Relaxed point defects in In2SiS3 (P-1)

Each is one defect in a periodic cell, named by the atoms that it adds and removes. Nearby atoms may have rearranged, and its site needn't be the most stable one. Unless it was free, the lattice is the bulk crystal's, which may come from another functional.

In in place of one S atom (In17S23Si8, charge -1), loosely relaxed in r2SCAN+rVV10:
48
Lattice="5.9242 -3.4239 7.2827 6.6166 3.4489 -7.5927 3.2582 9.5187 7.2866" pbc="T T T"
In 6.537 2.832 -5.106
S 8.579 6.481 -3.795
Si 8.517 4.751 -2.499
S 6.514 4.224 -2.127
In 10.564 2.144 -1.012
In 9.034 8.472 -0.981
S 9.636 5.026 -0.756
In 3.895 2.306 -0.723
In 1.081 1.333 0.25
S 8.062 1.551 0.36
S 6.512 8.014 0.429
In 7.122 4.437 0.582
S 9.675 8.626 1.734
S 4.761 2.191 1.944
S 11.163 2.215 1.911
Si 9.146 1.72 2.132
Si 7.677 8.182 2.149
In 10.894 5.937 2.184
Si 2.734 1.587 2.282
In 4.553 6.093 2.382
In 5.932 -0.451 2.512
S 8.902 -0.005 3.437
S 7.553 6.429 3.423
S 13.058 9.551 3.356
S 8.293 3.195 3.497
S 6.902 9.607 3.608
S 2.757 -0.159 3.774
In 11.401 3.433 4.59
In 4.915 3.591 4.588
In 9.911 10.043 4.597
Si 12.986 7.813 4.656
Si 8.112 1.487 4.801
Si 6.761 7.85 4.869
S 10.993 7.326 5.074
S 6.11 1.047 5.191
S 4.755 7.344 5.217
In 8.642 5.053 6.392
S 14.154 8.043 6.361
S 9.28 1.706 6.54
S 7.874 8.008 6.617
S 6.13 4.55 7.773
In 11.684 7.588 7.79
In 6.826 1.018 7.927
In 5.409 7.5 7.975
S 9.27 5.209 9.134
Si 7.266 4.702 9.505
S 7.186 2.949 10.793
In 9.506 6.497 11.979

In in place of one S atom (In17S23Si8, charge -3), loosely relaxed in r2SCAN+rVV10:
48
Lattice="5.9242 -3.4239 7.2827 6.6166 3.4489 -7.5927 3.2582 9.5187 7.2866" pbc="T T T"
In 6.405 3.071 -4.797
Si 8.594 4.989 -2.464
S 6.525 4.355 -2.155
In 9.119 8.608 -0.986
In 4.093 1.903 -0.86
In 10.476 2.088 -0.908
S 9.619 4.791 -0.584
S 7.987 1.358 0.327
S 6.669 7.957 0.307
S 1.608 1.282 0.456
In 6.997 4.438 0.574
S 4.734 2.082 1.803
S 11.019 2.186 1.901
S 9.681 8.771 1.854
In 11.057 6.17 1.996
Si 9.014 1.592 2.125
Si 7.706 8.14 2.096
Si 2.647 1.794 2.305
In 5.575 -0.467 2.512
In 4.289 5.852 2.456
S 8.877 -0.153 3.41
S 7.644 6.374 3.351
S 13.152 9.861 3.409
S 8.027 2.974 3.458
S 6.787 9.508 3.52
S 2.666 -0.004 3.637
In 2.019 3.798 3.852
In 11.592 3.644 4.465
In 9.736 9.983 4.566
Si 13.05 8.088 4.676
Si 7.971 1.265 4.784
In 5.075 3.546 4.787
Si 6.751 7.73 4.775
S 5.979 0.74 5.137
S 4.756 7.193 5.134
S 11.084 7.508 5.09
In 8.665 4.608 6.151
S 14.254 8.178 6.381
S 9.084 1.457 6.547
S 7.855 8.01 6.512
In 11.676 7.579 7.819
S 6.078 4.643 7.916
In 5.376 7.627 7.93
In 6.75 0.732 8.059
S 9.326 5.335 9.019
Si 7.344 5.003 9.525
S 7.252 3.283 10.822
In 9.585 6.522 12.134

In in place of one S atom (In17S23Si8, charge +2, atomic moments summing to 0.6 μB), loosely relaxed in r2SCAN+rVV10:
48
Lattice="5.9242 -3.4239 7.2827 6.6166 3.4489 -7.5927 3.2582 9.5187 7.2866" pbc="T T T"
In 6.307 2.97 -5.453
S 8.967 3.344 -3.883
S 8.364 6.514 -3.884
Si 8.14 4.835 -2.468
In 5.513 3.486 -2.35
In 8.935 8.492 -1.055
In 10.433 2.198 -1.021
S 9.498 5.08 -0.848
In 4.303 1.462 -0.502
S 7.899 1.582 0.253
S 6.558 7.993 0.445
S 1.725 1.403 0.543
In 7.017 4.56 0.531
S 9.741 8.72 1.68
S 11.02 2.203 1.771
Si 8.981 1.74 2.019
In 11.013 6.216 1.984
S 4.721 1.986 2.106
Si 7.74 8.225 2.14
Si 2.673 1.599 2.417
In 4.586 6.062 2.484
In 5.772 -0.698 2.828
S 8.754 -0.012 3.312
S 8.14 3.194 3.418
S 7.714 6.479 3.432
S 6.973 9.652 3.6
In 11 3.891 4.349
In 10.176 9.971 4.267
Si 13.085 7.903 4.677
Si 8.127 1.478 4.76
Si 6.861 7.885 4.842
In 4.768 3.425 4.86
S 11.083 7.394 4.997
S 4.889 7.275 5.234
S 6.23 0.987 5.465
S 9.61 1.711 6.245
S 14.218 8.11 6.421
In 8.819 5.159 6.521
S 7.96 8.153 6.634
S 6.318 4.547 7.831
In 11.608 7.634 7.774
In 5.421 7.394 7.963
In 7.263 1.13 8.05
S 9.441 5.278 9.224
Si 7.446 4.772 9.586
S 7.328 3.034 10.873
S 6.593 6.21 10.986
In 9.547 6.418 12.312

In in place of one S atom (In17S23Si8, charge -2, atomic moments summing to 0.4 μB), loosely relaxed in r2SCAN+rVV10:
48
Lattice="5.9242 -3.4239 7.2827 6.6166 3.4489 -7.5927 3.2582 9.5187 7.2866" pbc="T T T"
In 6.604 2.944 -5.355
S 8.596 6.56 -3.749
In 6.631 1.456 -2.456
Si 8.557 4.808 -2.495
S 6.537 4.348 -2.089
In 10.524 1.889 -0.98
In 8.983 8.439 -0.973
In 4.08 2.002 -0.795
S 9.661 4.985 -0.735
In 1.278 1.287 0.095
S 7.861 1.463 0.517
S 6.507 7.926 0.467
In 7.174 4.439 0.614
S 9.676 8.644 1.678
S 11.032 2.168 1.857
S 4.712 2.276 1.934
Si 9.043 1.671 2.217
In 10.893 6.087 2.2
Si 7.71 8.166 2.162
Si 2.671 1.684 2.261
In 4.651 6.051 2.294
In 5.863 -0.319 2.435
S 13.112 9.546 3.32
S 8.859 -0.073 3.505
S 7.624 6.418 3.454
S 8.244 3.136 3.615
S 6.914 9.582 3.607
S 2.742 -0.077 3.716
In 11.294 3.523 4.498
In 4.919 3.584 4.629
Si 12.959 7.832 4.647
Si 8.085 1.393 4.896
Si 6.782 7.836 4.874
S 10.973 7.359 5.022
S 6.066 0.99 5.248
S 4.761 7.347 5.184
In 8.652 5.002 6.396
S 14.102 8.005 6.387
S 9.278 1.576 6.598
S 7.858 7.934 6.654
In 11.598 7.571 7.718
S 6.165 4.437 7.802
In 5.412 7.418 7.911
In 6.795 0.884 7.98
S 9.31 5.145 9.088
Si 7.317 4.662 9.528
S 7.227 2.943 10.839
In 9.67 6.578 11.807

In in place of one Si atom (In17S24Si7, charge -3), relaxed in r2SCAN+rVV10:
48
Lattice="5.9242 -3.4239 7.2827 6.6166 3.4489 -7.5927 3.2582 9.5187 7.2866" pbc="T T T"
In 6.549 3.043 -4.713
In 8.077 5.913 -2.585
S 6.168 3.862 -2.034
In 4.1 2.07 -1.228
In 10.551 2.479 -0.865
In 9.067 8.523 -0.949
S 9.772 5.215 -0.631
S 8.152 1.546 0.262
S 6.589 8.057 0.341
In 7.145 4.265 0.414
S 1.52 1.482 0.598
S 5.019 1.576 1.343
S 9.713 8.585 1.77
S 11.058 2.21 2.024
In 10.719 5.674 1.986
In 4.724 5.969 2.042
Si 3.05 1.728 2.068
Si 9.035 1.685 2.148
Si 7.703 8.143 2.099
In 5.335 -0.785 2.733
S 2.855 3.653 2.906
S 8.79 -0.077 3.369
S 7.556 6.383 3.358
S 8.024 3.074 3.471
S 6.851 9.548 3.508
S 13.13 9.635 3.519
S 2.674 0.299 3.6
In 9.89 9.796 4.587
Si 7.928 1.341 4.759
Si 6.757 7.797 4.797
Si 13.063 7.846 4.752
In 11.094 3.223 4.85
S 5.957 0.808 5.103
In 4.939 3.486 5.21
S 11.095 7.305 5.183
S 4.782 7.306 5.259
In 8.529 4.951 6.382
S 7.953 8.005 6.48
S 14.245 8.039 6.464
S 8.959 1.551 6.574
In 11.683 7.602 7.873
S 6.108 4.615 7.955
In 5.514 7.654 8.001
In 6.715 0.81 8.071
S 9.283 5.273 9.09
Si 7.334 4.788 9.628
S 7.267 3.037 10.885
In 9.581 6.605 12.465

In in place of one Si atom (In17S24Si7, charge -1), loosely relaxed in r2SCAN+rVV10:
48
Lattice="5.9242 -3.4239 7.2827 6.6166 3.4489 -7.5927 3.2582 9.5187 7.2866" pbc="T T T"
In 6.22 2.906 -4.747
In 8.593 4.802 -2.454
S 6.298 4.14 -2.107
In 4.076 2.065 -0.993
In 9.19 8.339 -0.941
In 10.564 2.159 -0.837
S 9.779 4.964 -0.398
S 8.026 1.501 0.364
S 1.587 1.571 0.426
S 6.594 7.971 0.379
In 7.073 4.383 0.622
S 4.803 2.157 1.704
S 9.726 8.627 1.792
S 11.104 2.125 1.902
Si 2.775 1.711 2.146
Si 7.715 8.16 2.122
Si 9.074 1.665 2.154
In 4.562 6.23 2.229
In 10.817 5.926 2.288
In 5.719 -0.457 2.484
S 2.745 -0.131 3.27
S 7.599 6.415 3.403
S 13.122 9.619 3.44
S 8.851 -0.053 3.451
S 8.231 3.138 3.516
S 2.082 3.233 3.495
S 6.875 9.583 3.532
In 4.985 3.656 4.298
In 11.21 3.334 4.73
Si 13.085 7.849 4.711
In 9.86 9.838 4.708
Si 8.016 1.41 4.819
Si 6.749 7.837 4.814
S 6.001 0.971 5.134
S 4.749 7.318 5.116
S 11.109 7.312 5.167
In 8.594 5.061 6.409
S 14.281 8.059 6.401
S 9.127 1.61 6.568
S 7.859 8.042 6.564
In 6.615 1.099 7.943
S 6.148 4.547 7.85
In 5.258 7.553 7.919
In 11.798 7.621 7.867
S 9.286 5.349 9.117
Si 7.311 4.785 9.56
S 7.291 3.032 10.836
In 9.476 6.563 12.155

In in place of one Si atom (In17S24Si7, charge -2, atomic moments summing to 0.6 μB), relaxed in r2SCAN+rVV10:
48
Lattice="5.9242 -3.4239 7.2827 6.6166 3.4489 -7.5927 3.2582 9.5187 7.2866" pbc="T T T"
In 6.465 3.01 -4.808
In 8.177 5.522 -2.494
S 6.236 3.875 -2.081
In 4.085 2.009 -1.123
In 8.938 8.494 -0.994
In 10.572 2.382 -0.887
S 9.841 5.162 -0.647
S 8.144 1.571 0.294
S 6.506 8.008 0.374
S 1.614 1.51 0.502
In 7.024 4.239 0.55
S 4.994 1.828 1.472
S 9.667 8.61 1.697
S 11.127 2.205 1.963
In 10.764 5.806 2.01
Si 2.98 1.737 2.109
Si 9.102 1.7 2.144
Si 7.671 8.139 2.094
In 4.553 6.01 2.368
In 5.498 -0.646 2.633
S 2.539 3.54 3.124
S 8.865 -0.061 3.368
S 7.582 6.395 3.38
S 2.713 0.159 3.515
S 8.16 3.106 3.505
S 6.842 9.557 3.512
S 13.118 9.656 3.485
In 9.864 9.86 4.557
Si 13.033 7.864 4.723
Si 8.019 1.355 4.772
In 11.2 3.224 4.822
Si 6.759 7.809 4.805
S 6.039 0.814 5.097
S 11.058 7.327 5.118
In 4.906 3.454 5.179
S 4.778 7.272 5.215
In 8.636 4.992 6.424
S 14.206 8.031 6.439
S 7.913 8.055 6.515
S 9.07 1.582 6.568
In 11.634 7.609 7.839
S 6.156 4.633 7.898
In 6.719 0.874 8.015
In 5.427 7.636 7.988
S 9.311 5.281 9.156
Si 7.331 4.811 9.608
S 7.253 3.054 10.854
In 9.514 6.53 12.272
